Relaxed structures: PdSn3 with Ag on 4 of 8 Pd sites

The cell and atoms relaxed within their starting symmetry. The learned potential PET-MAD chose the sites of any additives.

The crystal (Ag2Pd2Sn12), relaxed in r2SCAN:
{"group": "C2/m", "cell": {"a": 6.619, "b": 17.43, "c": 6.673, "beta": 90.43}, "sites": [["Ag", "4g", 0, 0.0889, 0], ["Pd", "4h", 0, 0.4146, 0.5], ["Sn", "4i", 0.1505, 0.5, 0.8319], ["Sn", "4i", 0.1686, 0, 0.6519], ["Sn", "8j", 0.1583, 0.3309, 0.177], ["Sn", "8j", 0.1732, 0.1694, 0.3441]]}
